Relaxed point defects in Ga2MgGeN4 (Pmn21)

Each is one defect in a periodic cell, named by the atoms that it adds and removes. Nearby atoms may have rearranged, and its site needn't be the most stable one. Unless it was free, the lattice is the bulk crystal's, which may come from another functional.

One interstitial Ge atom (Ga16Ge9Mg8N32, charge +3, atomic moments summing to 0.8 μB), loosely relaxed in r2SCAN+rVV10:
65
Lattice="6.4625 5.4955 -5.1685 6.4625 -5.4955 -5.1685 -6.4625 5.4955 -5.1685" pbc="T T T"
N 6.464 4.63 -13.454
Ga 4.864 3.639 -12.902
Ga 8.063 3.64 -12.903
N 6.464 1.015 -11.051
N 1.748 3.611 -10.998
N 4.744 3.643 -10.975
N 8.184 3.643 -10.976
N 1.727 9.148 -10.984
N 3.298 0.781 -10.902
N 9.631 0.781 -10.902
N 3.232 6.32 -10.876
Ga 1.731 1.717 -10.5
Ga 4.857 1.828 -10.359
Ga 8.071 1.828 -10.359
Ge 3.245 4.527 -10.332
Mg 6.464 4.551 -10.347
Ga 1.627 7.327 -10.347
Ge 0.003 3.143 -9.286
N 3.245 4.459 -8.458
N 3.186 -1.006 -8.431
N 9.741 -1.006 -8.43
N -1.41 1.939 -8.44
N 1.413 1.939 -8.44
N 4.921 1.866 -8.429
N 8.007 1.866 -8.429
N -1.506 7.317 -8.41
N 1.509 7.317 -8.41
N 6.464 4.656 -8.285
N 6.464 -0.82 -8.164
N 0.002 4.565 -8.02
Ga 4.79 -1.855 -7.829
Ga 8.137 -1.855 -7.829
Mg 3.226 0.933 -7.786
Mg 9.702 0.934 -7.786
Ge 6.464 1.075 -7.818
Ga 4.873 3.682 -7.751
Ga 8.055 3.682 -7.752
Mg 3.21 6.389 -7.813
Ge 0.002 0.864 -7.675
Ge 0.002 6.473 -7.75
Ga -1.784 3.719 -7.526
Ga 1.788 3.719 -7.525
Mg 6.463 -0.798 -6.006
N 6.464 -4.491 -5.868
N 6.464 1.154 -5.942
N 4.716 -1.885 -5.831
N 0.002 1.013 -5.844
N 4.739 3.652 -5.815
N 3.234 0.824 -5.708
N -1.729 3.622 -5.662
N 1.733 3.622 -5.662
Ga 4.735 -3.778 -5.331
Ge 3.22 -0.968 -5.163
Ga 4.839 1.832 -5.179
Mg 6.464 4.543 -5.195
Ga -1.63 1.771 -5.126
Ga 1.633 1.771 -5.126
Ge -3.265 4.515 -5.117
Ge 3.269 4.516 -5.116
Mg 0.002 4.591 -5.135
N 3.221 -1.036 -3.29
N -1.52 1.814 -3.195
N 1.523 1.813 -3.195
Ge 0.001 0.939 -2.582
Mg 3.256 0.894 -2.645

N in place of one Mg atom (Ga16Ge8Mg7N33, charge +1), loosely relaxed in r2SCAN+rVV10:
64
Lattice="6.4625 5.4955 -5.1685 6.4625 -5.4955 -5.1685 -6.4625 5.4955 -5.1685" pbc="T T T"
N 6.465 4.671 -13.461
Ga 4.848 3.706 -12.902
Ga 8.082 3.706 -12.902
N 6.466 0.988 -11.078
N 1.847 3.622 -11.01
N 4.796 3.635 -10.956
N 8.137 3.634 -10.956
N 1.706 9.097 -10.971
N 3.258 6.331 -10.884
N 3.223 0.831 -10.845
N 9.71 0.831 -10.845
Ga 1.604 1.853 -10.355
Ga 4.851 1.8 -10.323
Ga 8.081 1.799 -10.323
Ge 3.281 4.533 -10.338
Mg 6.466 4.607 -10.343
Ga 1.707 7.301 -10.267
N 0.001 4.912 -10.154
N 0 4.865 -8.698
N 3.244 -1.047 -8.484
N 9.686 -1.046 -8.484
N 3.268 4.473 -8.465
N -1.499 1.856 -8.412
N 1.505 1.856 -8.413
N -1.55 7.373 -8.356
N 1.554 7.372 -8.355
N 6.465 -0.894 -8.283
N 4.985 1.793 -8.332
N 7.945 1.792 -8.331
N 6.465 4.65 -8.268
Mg 3.224 0.895 -7.804
Mg 9.706 0.895 -7.803
Ge 0.004 0.969 -7.757
Ga -1.653 3.665 -7.841
Ga 1.657 3.666 -7.842
Ge 0.002 6.577 -7.769
Ga 4.852 -1.843 -7.728
Ga 8.079 -1.844 -7.729
Ge 6.464 0.841 -7.701
Ga 4.877 3.643 -7.745
Ga 8.052 3.642 -7.744
Mg 3.263 6.412 -7.75
N 6.466 -4.457 -5.897
N 0.003 1.037 -5.892
N -1.693 3.68 -5.89
N 1.697 3.681 -5.891
N 4.627 -1.868 -5.837
N 4.763 3.604 -5.803
N 3.209 0.836 -5.717
N 6.462 0.755 -5.582
Ga 4.866 -3.641 -5.185
Ge 3.187 -0.961 -5.169
Ga -1.601 1.848 -5.196
Ga 1.606 1.849 -5.197
Ge -3.228 4.523 -5.182
Ge 3.234 4.522 -5.182
Mg 0.002 4.572 -5.176
Mg 6.466 4.596 -5.203
Ga 4.759 1.808 -5.1
N 3.199 -1.023 -3.296
N -1.508 1.842 -3.254
N 1.513 1.842 -3.255
Mg 3.204 0.916 -2.581
Ge 0.003 0.967 -2.599

N in place of one Mg atom (Ga16Ge8Mg7N33, charge +3), loosely relaxed in r2SCAN+rVV10:
64
Lattice="6.4625 5.4955 -5.1685 6.4625 -5.4955 -5.1685 -6.4625 5.4955 -5.1685" pbc="T T T"
N 6.489 4.662 -13.414
Ga 4.854 3.72 -12.876
Ga 8.098 3.67 -12.911
N 6.464 0.986 -11.128
N 1.774 3.626 -10.986
N 8.269 3.614 -10.966
N 4.792 3.63 -10.942
N 1.698 9.057 -10.944
N 3.213 0.798 -10.812
N 9.741 0.892 -10.839
N 3.249 6.304 -10.847
Mg 6.488 4.58 -10.356
Ga 4.83 1.794 -10.344
Ga 8.087 1.788 -10.321
Ga 1.616 1.867 -10.344
Ge 3.236 4.492 -10.341
Ga 1.693 7.244 -10.277
Mg 0.028 10.077 -10.325
N -0.396 4.863 -8.889
N 9.704 -1.027 -8.459
N 3.287 4.47 -8.456
N 3.27 -1.091 -8.446
N -1.516 1.828 -8.372
N 1.507 1.819 -8.391
N 4.952 1.803 -8.355
N 1.52 7.324 -8.382
N -1.588 7.391 -8.379
N 6.505 -0.885 -8.349
N 7.926 1.795 -8.328
N 6.476 4.662 -8.278
Ga 4.935 -1.797 -7.794
Mg 3.232 0.841 -7.805
Ge 6.423 0.846 -7.785
Mg 9.676 0.886 -7.75
Ga -1.734 3.612 -7.782
Ga 4.916 3.658 -7.757
Ge -0.045 6.579 -7.819
Ga 8.102 -1.839 -7.7
Ge 0.004 0.958 -7.706
Ga 1.917 3.482 -7.691
Ga 8.016 3.635 -7.712
Mg -3.275 6.423 -7.695
Mg 3.246 6.401 -7.748
N 6.471 -4.46 -5.864
N -1.702 3.653 -5.858
N -0.011 1.037 -5.847
N 1.747 3.691 -5.829
N 4.775 3.652 -5.81
N 6.275 0.643 -5.691
N 3.156 0.88 -5.708
N 5.003 -1.434 -5.648
Ge -3.233 4.498 -5.161
Mg 0.012 4.571 -5.233
Ga 4.922 -3.711 -5.104
Ge 3.15 -0.856 -5.084
Ga -1.62 1.827 -5.145
Ga 1.56 1.864 -5.123
Ga 4.666 1.895 -5.109
Ge 3.27 4.573 -5.139
N 5.868 -0.526 -5.026
N 3.159 -1.017 -3.25
N 1.505 1.846 -3.21
N -1.516 1.864 -3.171
Ge 0.005 0.962 -2.567

N in place of one Mg atom (Ga16Ge8Mg7N33, charge -1), loosely relaxed in r2SCAN+rVV10:
64
Lattice="6.4625 5.4955 -5.1685 6.4625 -5.4955 -5.1685 -6.4625 5.4955 -5.1685" pbc="T T T"
N 6.472 4.633 -13.466
Ga 8.081 3.643 -12.93
Ga 4.838 3.674 -12.945
N 6.475 0.985 -11.106
N 1.82 3.57 -10.983
N 8.211 3.648 -10.99
N 4.802 3.667 -10.997
N 9.733 0.872 -10.88
N 3.264 6.322 -10.851
N 1.806 9.169 -10.912
N 3.263 0.817 -10.846
Ga 4.855 1.835 -10.38
Ga 8.103 1.82 -10.384
Ga 1.634 1.811 -10.333
Ge 3.243 4.504 -10.346
Mg 6.492 4.572 -10.33
Ga 1.651 7.3 -10.341
N 9.662 -1.043 -8.485
N 4.937 1.826 -8.456
N 8.001 1.839 -8.464
N 3.226 4.449 -8.471
N -0.229 4.599 -8.547
N 3.287 -1.068 -8.384
N 1.503 1.796 -8.387
N -1.555 7.343 -8.392
N 1.495 7.284 -8.396
N -1.531 1.794 -8.336
N 6.481 -0.811 -8.245
N 6.439 4.636 -8.243
Ga 1.551 3.659 -7.895
Mg 3.239 0.903 -7.776
Mg 9.665 0.874 -7.773
Ge 6.477 1.008 -7.765
Ge -0.06 6.432 -7.814
Mg 3.238 6.385 -7.785
Ga 8.064 -1.823 -7.682
Ge -0.002 0.924 -7.721
Ga -1.713 3.615 -7.704
Ga 4.828 3.618 -7.713
Ga 8.032 3.621 -7.681
Ga 4.945 -1.779 -7.603
N 6.503 1.594 -6.071
N 1.662 3.69 -5.894
N 6.479 -4.509 -5.848
N 0.003 1.014 -5.847
N -1.671 3.64 -5.775
N 4.671 3.627 -5.787
N 3.197 0.832 -5.698
N 4.869 -1.735 -5.524
Ga 4.869 1.696 -5.161
Ga 1.613 1.863 -5.184
Ge 3.199 4.543 -5.196
Mg 6.453 4.485 -5.226
Ga 4.903 -3.687 -5.1
Ge 3.211 -0.93 -5.082
Ga -1.606 1.821 -5.118
Ge -3.169 4.539 -5.106
Mg 0.007 4.591 -5.14
N 5.805 -0.656 -4.804
N 3.162 -1.034 -3.225
N 1.491 1.85 -3.233
N -1.507 1.881 -3.147
Ge 0.002 0.947 -2.552
Mg 3.199 0.914 -2.583

N in place of one Mg atom (Ga16Ge8Mg7N33, charge -3), loosely relaxed in r2SCAN+rVV10:
64
Lattice="6.4625 5.4955 -5.1685 6.4625 -5.4955 -5.1685 -6.4625 5.4955 -5.1685" pbc="T T T"
N 6.434 4.676 -13.445
Ga 4.788 3.697 -12.871
Ga 8.044 3.681 -12.899
N 2.469 3.356 -11.147
N 6.428 1.122 -11.034
N 8.164 3.684 -10.965
N 9.653 0.86 -10.851
N 4.962 3.723 -10.932
N 1.716 9.122 -10.948
N 3.195 0.789 -10.812
N 3.247 6.364 -10.849
Ga 1.477 1.881 -10.341
Ga 4.78 1.877 -10.335
Ga 8.053 1.865 -10.324
Ge 3.419 4.587 -10.285
Mg 6.559 4.664 -10.302
Ga 1.577 7.262 -10.336
N 6.38 -0.748 -8.455
N 3.21 -1.053 -8.435
N 9.623 -1.016 -8.45
N -1.548 1.848 -8.388
N 1.489 1.86 -8.389
N 4.896 1.886 -8.393
N 7.957 1.865 -8.389
N 3.243 4.532 -8.418
N -1.559 7.364 -8.375
N 1.479 7.35 -8.388
N 6.452 4.657 -8.252
N -0.033 4.681 -8.033
Mg 3.204 0.909 -7.817
Mg 9.656 0.911 -7.772
Ge 6.418 0.981 -7.751
Ga -1.626 3.696 -7.786
Ga 1.577 3.713 -7.811
Ga 4.898 -1.772 -7.69
Ga 7.907 -1.806 -7.703
Ge -0.026 0.983 -7.748
Ga 4.837 3.68 -7.699
Ga 8.065 3.673 -7.715
Mg -3.283 6.468 -7.701
Ge -0.04 6.478 -7.737
Mg 3.213 6.467 -7.744
N 6.377 -4.616 -5.854
N 7.304 -1.883 -5.866
N -0.006 1.07 -5.875
N 6.422 1.216 -5.94
N 4.645 -1.876 -5.823
N -1.75 3.636 -5.819
N 1.716 3.659 -5.827
N 4.688 3.653 -5.77
N 3.203 0.844 -5.722
Mg -0.031 4.635 -5.358
Ga 4.853 -3.628 -5.177
Ge 3.242 -0.951 -5.163
Ga 4.816 1.798 -5.161
Ga 1.621 1.859 -5.169
Mg 6.436 4.494 -5.168
Ga -1.617 1.866 -5.142
Ge -3.24 4.51 -5.136
Ge 3.191 4.559 -5.143
N 3.2 -0.987 -3.278
N 1.472 1.836 -3.241
N -1.517 1.868 -3.203
Ge -0.023 0.964 -2.541

N in place of one Mg atom (Ga16Ge8Mg7N33, charge +2, atomic moments summing to 0.8 μB), loosely relaxed in r2SCAN+rVV10:
64
Lattice="6.4625 5.4955 -5.1685 6.4625 -5.4955 -5.1685 -6.4625 5.4955 -5.1685" pbc="T T T"
N 6.478 4.657 -13.413
Ga 4.842 3.698 -12.898
Ga 8.089 3.661 -12.903
N 6.464 0.994 -11.104
N 1.787 3.621 -10.997
N 4.782 3.622 -10.952
N 8.279 3.622 -10.956
N 3.246 6.314 -10.865
N 1.685 9.056 -10.936
N 3.211 0.796 -10.81
N 9.748 0.903 -10.834
Mg 6.497 4.581 -10.363
Ga 1.612 1.844 -10.336
Ga 4.837 1.787 -10.326
Ga 8.087 1.794 -10.312
Ge 3.256 4.515 -10.338
Ga 1.649 7.218 -10.286
Mg 0.005 10.084 -10.333
N -0.169 4.745 -8.735
N 9.691 -1.037 -8.488
N 3.248 4.472 -8.466
N 3.263 -1.071 -8.42
N -1.52 1.845 -8.373
N 1.482 1.844 -8.397
N 1.508 7.321 -8.375
N -1.579 7.367 -8.373
N 6.494 -0.878 -8.312
N 4.957 1.798 -8.342
N 7.927 1.799 -8.322
N 6.453 4.656 -8.279
Ga 1.643 3.655 -7.855
Mg 3.2 0.897 -7.798
Mg 9.686 0.89 -7.779
Ga -1.692 3.648 -7.777
Ga 4.863 3.652 -7.756
Mg 3.239 6.406 -7.75
Ge -0.048 6.53 -7.806
Ga 4.924 -1.793 -7.733
Ga 8.093 -1.84 -7.726
Ge 6.433 0.852 -7.732
Ge -0.008 0.963 -7.717
Ga 8.02 3.644 -7.713
Mg -3.278 6.422 -7.711
N 6.469 -4.457 -5.878
N -0.018 1.039 -5.852
N 1.706 3.719 -5.897
N 4.766 3.634 -5.811
N -1.706 3.663 -5.842
N 6.317 0.665 -5.657
N 3.167 0.88 -5.71
N 5.01 -1.503 -5.603
Ga 1.573 1.888 -5.176
Mg 0 4.581 -5.193
Ge 3.248 4.559 -5.185
Ga 4.93 -3.641 -5.116
Ge 3.194 -0.856 -5.083
Ga -1.628 1.839 -5.146
Ga 4.721 1.846 -5.118
Ge -3.241 4.488 -5.141
N 6.103 -0.676 -5.038
N 3.17 -1.018 -3.241
N 1.5 1.849 -3.239
N -1.522 1.875 -3.172
Ge -0.001 0.962 -2.582

N in place of one Mg atom (Ga16Ge8Mg7N33, charge +4, atomic moments summing to 0.7 μB), loosely relaxed in r2SCAN+rVV10:
64
Lattice="6.4625 5.4955 -5.1685 6.4625 -5.4955 -5.1685 -6.4625 5.4955 -5.1685" pbc="T T T"
N 6.48 4.664 -13.406
Ga 4.848 3.716 -12.901
Ga 8.094 3.674 -12.912
N 6.456 0.998 -11.119
N 1.91 3.549 -11.045
N 4.745 3.616 -10.958
N 8.257 3.614 -10.968
N 1.686 9.068 -10.948
N 3.213 0.796 -10.814
N 9.737 0.903 -10.827
N 3.239 6.325 -10.849
Mg 6.482 4.574 -10.366
Ga 1.615 1.775 -10.31
Ga 4.828 1.781 -10.328
Ga 8.08 1.793 -10.31
Ge 3.301 4.564 -10.288
Ga 1.675 7.264 -10.271
Mg 0.013 10.077 -10.322
N -0.339 4.831 -8.882
N 9.699 -1.025 -8.469
N 3.264 -1.083 -8.444
N -1.515 1.829 -8.369
N 1.497 1.829 -8.385
N 4.946 1.805 -8.352
N 3.275 4.485 -8.435
N 1.516 7.328 -8.378
N -1.582 7.381 -8.382
N 6.499 -0.879 -8.335
N 7.924 1.799 -8.322
N 6.466 4.666 -8.287
Ga 4.922 -1.794 -7.786
Ga 8.09 -1.838 -7.805
Mg 3.226 0.848 -7.794
Ge 6.423 0.859 -7.782
Mg 9.677 0.895 -7.762
Ga -1.726 3.613 -7.783
Ge -0.041 6.576 -7.809
Ge -0.008 0.959 -7.695
Ga 1.879 3.504 -7.689
Ga 8.012 3.641 -7.717
Ga 4.915 3.656 -7.746
Mg -3.264 6.408 -7.705
Mg 3.241 6.425 -7.728
N 6.465 -4.448 -5.863
N -1.706 3.662 -5.861
N -0.018 1.035 -5.838
N 4.77 3.649 -5.808
N 1.738 3.693 -5.824
N 5.019 -1.455 -5.652
N 6.302 0.634 -5.696
N 3.165 0.871 -5.707
Ge -3.239 4.486 -5.158
Mg 0.002 4.579 -5.23
Ge 3.268 4.58 -5.155
Ga 4.914 -3.695 -5.098
Ge 3.139 -0.863 -5.083
Ga -1.616 1.85 -5.139
Ga 1.564 1.855 -5.135
Ga 4.672 1.89 -5.111
N 5.891 -0.544 -5.033
N 3.165 -1.023 -3.253
N 1.511 1.836 -3.212
N -1.517 1.87 -3.17
Ge -0.001 0.962 -2.57

N in place of one Mg atom (Ga16Ge8Mg7N33, charge -2, atomic moments summing to 0.7 μB), loosely relaxed in r2SCAN+rVV10:
64
Lattice="6.4625 5.4955 -5.1685 6.4625 -5.4955 -5.1685 -6.4625 5.4955 -5.1685" pbc="T T T"
N 6.428 4.64 -13.418
Ga 4.796 3.657 -12.906
Ga 8.061 3.661 -12.898
Mg 3.183 6.358 -12.869
N 1.156 3.315 -11.197
N 6.434 1.132 -11.051
N 1.72 4.543 -11.099
N 4.683 3.689 -10.956
N 8.137 3.678 -10.956
N 1.726 9.167 -10.955
N 9.658 0.841 -10.852
N 3.206 0.845 -10.843
N 3.356 6.515 -10.794
Ga 1.529 1.711 -10.291
Ga 4.805 1.857 -10.314
Ga 8.07 1.852 -10.318
Mg 6.436 4.591 -10.35
Ga 1.614 7.296 -10.338
Ge 3.314 4.74 -10.234
N 9.644 -1.063 -8.464
N 3.222 -1.05 -8.442
N 6.391 -0.782 -8.409
N -1.552 1.813 -8.374
N 1.498 1.817 -8.357
N 4.927 1.846 -8.391
N 7.977 1.835 -8.383
N 3.243 4.489 -8.391
N -1.543 7.331 -8.375
N 1.503 7.338 -8.386
N 6.445 4.631 -8.277
N -0.005 4.654 -8.123
Ga 7.931 -1.837 -7.906
Mg 3.233 0.891 -7.779
Ga -1.605 3.674 -7.792
Ga 1.579 3.682 -7.769
Ge -0.013 6.447 -7.763
Ga 4.89 -1.789 -7.67
Ge -0.037 0.952 -7.728
Ge 6.456 0.96 -7.714
Ga 4.851 3.645 -7.703
Ga 8.066 3.652 -7.725
Mg 3.239 6.457 -7.746
N -0.005 1.034 -5.862
N 6.439 1.271 -5.925
N 6.393 -4.613 -5.844
N 4.664 -1.89 -5.801
N 1.701 3.634 -5.797
N 4.69 3.641 -5.777
N -1.714 3.714 -5.823
N 3.229 0.817 -5.712
Mg -0.012 4.666 -5.315
Ga 4.842 -3.654 -5.16
Ge 3.236 -0.978 -5.157
Ga 1.635 1.795 -5.192
Ga 4.825 1.789 -5.156
Ge 3.202 4.541 -5.162
Mg 6.429 4.479 -5.162
Ga -1.541 1.946 -5.114
Ge -3.229 4.532 -5.144
N 3.211 -1.036 -3.281
N 1.508 1.775 -3.265
N -1.478 1.87 -3.178
Mg 3.214 0.896 -2.589
Ge -0.001 0.932 -2.546

N in place of one Ga atom (Ga15Ge8Mg8N33, charge +2), loosely relaxed in r2SCAN+rVV10:
64
Lattice="6.4625 5.4955 -5.1685 6.4625 -5.4955 -5.1685 -6.4625 5.4955 -5.1685" pbc="T T T"
N 6.463 4.646 -13.484
Ga 4.847 3.645 -12.936
Ga 8.083 3.66 -12.909
N 6.52 1.02 -11.047
N 4.732 3.626 -10.981
N 8.166 3.67 -10.966
N 1.76 9.136 -10.982
N 9.722 0.826 -10.872
N 3.356 0.777 -10.827
N 1.567 3.311 -10.827
N 3.193 6.226 -10.824
Mg 0.093 10.124 -10.374
Ga 4.871 1.774 -10.347
Ga 8.094 1.842 -10.333
Mg 6.462 4.587 -10.329
Ga 1.623 7.333 -10.314
N 1.066 2.204 -10.198
Ge 3.268 4.447 -10.248
N 1.289 2.013 -8.87
N 3.224 -1.055 -8.461
N 9.664 -1.052 -8.427
N -1.578 1.851 -8.374
N 4.998 1.889 -8.394
N 7.993 1.857 -8.395
N 3.25 4.434 -8.413
N -1.512 7.331 -8.411
N 1.53 7.333 -8.38
N -0.023 4.671 -8.3
N 6.478 -0.842 -8.24
N 6.487 4.724 -8.164
Mg 3.243 0.933 -8.021
Ga 8.044 -1.878 -7.802
Ga 4.836 -1.807 -7.755
Ge -0.104 0.914 -7.811
Ga 1.586 3.78 -7.76
Mg 3.254 6.413 -7.784
Mg 9.648 0.879 -7.732
Ge 6.483 0.983 -7.743
Ga -1.634 3.695 -7.729
Ga 4.889 3.674 -7.69
Ga 8.12 3.675 -7.742
Mg -3.199 6.403 -7.674
Ge 0.005 6.478 -7.743
N 0.045 1.028 -5.956
N 6.479 1.049 -5.877
N 4.72 -1.831 -5.817
N 3.239 0.87 -5.843
N -1.695 3.569 -5.797
N 1.728 3.642 -5.846
N 4.789 3.708 -5.759
N 6.692 -4.151 -5.684
Ge 3.208 -0.906 -5.195
Mg 6.362 -0.838 -5.188
Ga -1.608 1.775 -5.175
Ga 1.665 1.816 -5.224
Ga 4.843 1.844 -5.188
Ge -3.185 4.532 -5.174
Ge 3.238 4.529 -5.15
Mg -0.006 4.577 -5.191
Ga 4.716 -3.59 -5.106
N 3.241 -0.996 -3.322
N 1.585 1.832 -3.273
N -1.465 1.84 -3.195
Ge 0.087 1.038 -2.602

N in place of one Ga atom (Ga15Ge8Mg8N33, charge -2), loosely relaxed in r2SCAN+rVV10:
64
Lattice="6.4625 5.4955 -5.1685 6.4625 -5.4955 -5.1685 -6.4625 5.4955 -5.1685" pbc="T T T"
N 6.464 4.667 -13.492
Ga 4.882 3.671 -12.921
Ga 8.063 3.683 -12.925
N 1.63 3.556 -11.132
N 6.524 1.044 -11.04
N 4.77 3.616 -10.975
N 8.154 3.681 -10.966
N 1.742 9.12 -10.963
N 3.388 0.75 -10.916
N 9.761 0.871 -10.868
N 3.172 6.227 -10.861
Ga 4.843 1.776 -10.352
N 0.793 2.579 -10.383
Ge 3.18 4.385 -10.366
Mg 0.129 10.267 -10.404
Ga 8.131 1.837 -10.344
Mg 6.438 4.545 -10.265
Ga 1.617 7.291 -10.328
N 3.221 -1.059 -8.481
N 3.21 4.412 -8.488
N 9.717 -1.022 -8.442
N -1.51 1.828 -8.402
N 7.993 1.841 -8.39
N 4.991 1.867 -8.39
N -1.499 7.347 -8.391
N 1.525 7.332 -8.38
N 6.426 -0.832 -8.324
N -0.017 4.673 -8.284
N 6.469 4.702 -8.171
Ga 8.057 -1.858 -7.889
Mg 3.264 0.894 -7.867
Ga 4.823 -1.826 -7.765
Mg 9.703 0.903 -7.763
Ga 1.575 3.651 -7.759
Mg 3.234 6.365 -7.784
Ge -0.022 0.942 -7.676
Ge 6.475 0.951 -7.743
N 1.553 1.8 -7.705
Ga -1.612 3.653 -7.75
Ga 4.846 3.674 -7.724
Ga 8.087 3.668 -7.725
Ge 0.003 6.461 -7.736
N 6.68 -4.178 -5.89
N 6.469 1.002 -5.869
N 4.675 -1.818 -5.843
N -0.116 0.917 -5.794
N -1.709 3.548 -5.813
N 4.811 3.72 -5.778
N 1.736 3.773 -5.775
N 3.321 0.841 -5.713
Ga 1.62 1.827 -5.473
Ga 4.919 -3.6 -5.178
Mg 6.422 -0.993 -5.202
Ge 3.218 -0.922 -5.165
Ga 4.873 1.851 -5.162
Ge -3.189 4.538 -5.193
Mg -0.027 4.589 -5.226
Ga -1.677 1.743 -5.141
Ge 3.264 4.573 -5.146
N 1.544 1.846 -3.413
N 3.227 -1.035 -3.29
N -1.534 1.838 -3.207
Mg 3.208 0.939 -2.585
Ge 0.072 1.064 -2.621

N in place of one Ga atom (Ga15Ge8Mg8N33, charge -4), loosely relaxed in r2SCAN+rVV10:
64
Lattice="6.4625 5.4955 -5.1685 6.4625 -5.4955 -5.1685 -6.4625 5.4955 -5.1685" pbc="T T T"
N 6.453 4.62 -13.446
Ga 4.827 3.667 -12.925
Ga 8.087 3.662 -12.935
N 1.704 3.881 -11.061
N 3.391 0.751 -10.961
N 6.497 1.113 -11.007
N 4.752 3.628 -10.994
N 8.2 3.658 -10.994
N 1.736 9.121 -10.964
N 3.235 6.366 -10.941
N 9.753 0.905 -10.781
Mg 6.463 4.502 -10.364
Ge 3.269 4.572 -10.382
Ga 4.792 1.801 -10.335
Ga 8.139 1.832 -10.321
Mg -0.028 4.609 -10.294
Ga 1.64 7.294 -10.339
N 1.12 2.961 -9.995
N 3.235 -1.063 -8.483
N 9.689 -1.034 -8.456
N 3.272 4.493 -8.51
N 4.958 1.832 -8.381
N 7.979 1.827 -8.373
N -1.451 1.854 -8.389
N 1.526 7.316 -8.382
N -1.528 7.36 -8.385
N 6.443 -0.839 -8.338
N 6.475 4.577 -8.347
Ga 1.553 3.531 -8.168
N -0.094 4.747 -8.214
Mg 9.729 0.919 -7.865
Ga 8.056 -1.898 -7.794
Ga 4.859 -1.845 -7.775
Mg 3.274 0.857 -7.797
Ge 6.468 0.937 -7.743
Ga -1.608 3.676 -7.72
Ga 4.851 3.67 -7.744
Ga 8.057 3.652 -7.733
Mg 3.255 6.379 -7.68
Ge -0.025 6.495 -7.697
Ge -0.013 0.91 -7.647
N 1.572 1.731 -7.597
N 6.459 1.056 -5.87
N 4.75 -1.798 -5.844
N -0.136 0.903 -5.77
N -1.698 3.608 -5.796
N 4.734 3.628 -5.801
N 1.723 3.775 -5.849
N 3.309 0.798 -5.661
Ga 1.607 1.859 -5.481
Mg 0.01 4.619 -5.269
Ga 5.211 -3.551 -5.159
Ge 3.249 -0.971 -5.157
Ga 4.835 1.827 -5.152
Ge -3.204 4.561 -5.197
Ge 3.22 4.574 -5.18
Mg 6.48 4.57 -5.188
Ga -1.657 1.813 -5.149
N 1.476 1.819 -3.374
N 3.214 -1.075 -3.286
N -1.56 1.843 -3.245
Ge -0.016 0.917 -2.647
Mg 3.168 0.92 -2.612
N -0.201 0.768 -0.894

N in place of one Ga atom (Ga15Ge8Mg8N33, charge -6), loosely relaxed in r2SCAN+rVV10:
64
Lattice="6.4625 5.4955 -5.1685 6.4625 -5.4955 -5.1685 -6.4625 5.4955 -5.1685" pbc="T T T"
N 6.436 4.582 -13.422
Ga 4.796 3.625 -12.92
Ga 8.057 3.652 -12.888
Mg 3.1 6.164 -12.77
N 6.488 1.142 -11.044
N 4.607 3.626 -10.997
N 1.727 9.12 -10.956
N 3.431 0.681 -10.91
N 9.687 0.89 -10.919
N 8.192 3.672 -10.948
N 3.241 6.37 -10.668
Ge 2.946 4.435 -10.352
Mg 0.181 4.476 -10.387
Ga 4.793 1.8 -10.276
Ga 8.114 1.822 -10.307
Mg 6.367 4.476 -10.327
Ga 1.605 7.288 -10.305
Mg 0.041 10.097 -10.336
N 1.657 3.25 -9.89
N 9.793 -1.092 -8.665
N 6.259 -0.854 -8.618
N 3.21 -1.116 -8.451
N -1.567 1.743 -8.373
N 8.034 1.827 -8.385
N -1.562 7.31 -8.372
N 1.478 7.325 -8.357
N 5.074 1.779 -8.342
N 3.407 4.512 -8.347
N 6.54 4.618 -8.296
Ga 8.006 -1.82 -8.117
N -0.086 4.656 -8.142
Ga 1.689 3.534 -8.015
Ga 4.872 -1.839 -7.757
Mg 3.316 0.855 -7.846
Ga 4.937 3.613 -7.753
Mg 3.249 6.401 -7.821
Ge -0.057 0.878 -7.653
Ga -1.639 3.584 -7.746
Ga 8.088 3.623 -7.733
Ge -0.049 6.451 -7.727
Ge 6.666 0.72 -7.635
N 1.554 1.65 -7.611
N 8.042 -0.607 -6.738
N 6.357 -4.585 -5.907
N 4.788 -1.842 -5.793
N -0.145 0.872 -5.763
N 6.403 1.072 -5.776
N -1.727 3.513 -5.824
N 4.816 3.626 -5.824
N 1.731 3.711 -5.843
N 3.317 0.789 -5.689
Ga 1.602 1.774 -5.496
Mg -0.044 4.616 -5.467
Ge 3.282 4.551 -5.317
Ga 4.898 -3.709 -5.179
Ge -3.183 4.489 -5.169
Ge 3.275 -0.965 -5.143
Ga -1.634 1.769 -5.061
Ga 4.822 1.838 -5.138
N 3.233 -1.06 -3.278
N 1.509 1.798 -3.35
N -1.488 1.845 -3.157
Ge 0.029 0.938 -2.536
Mg 3.173 0.907 -2.544
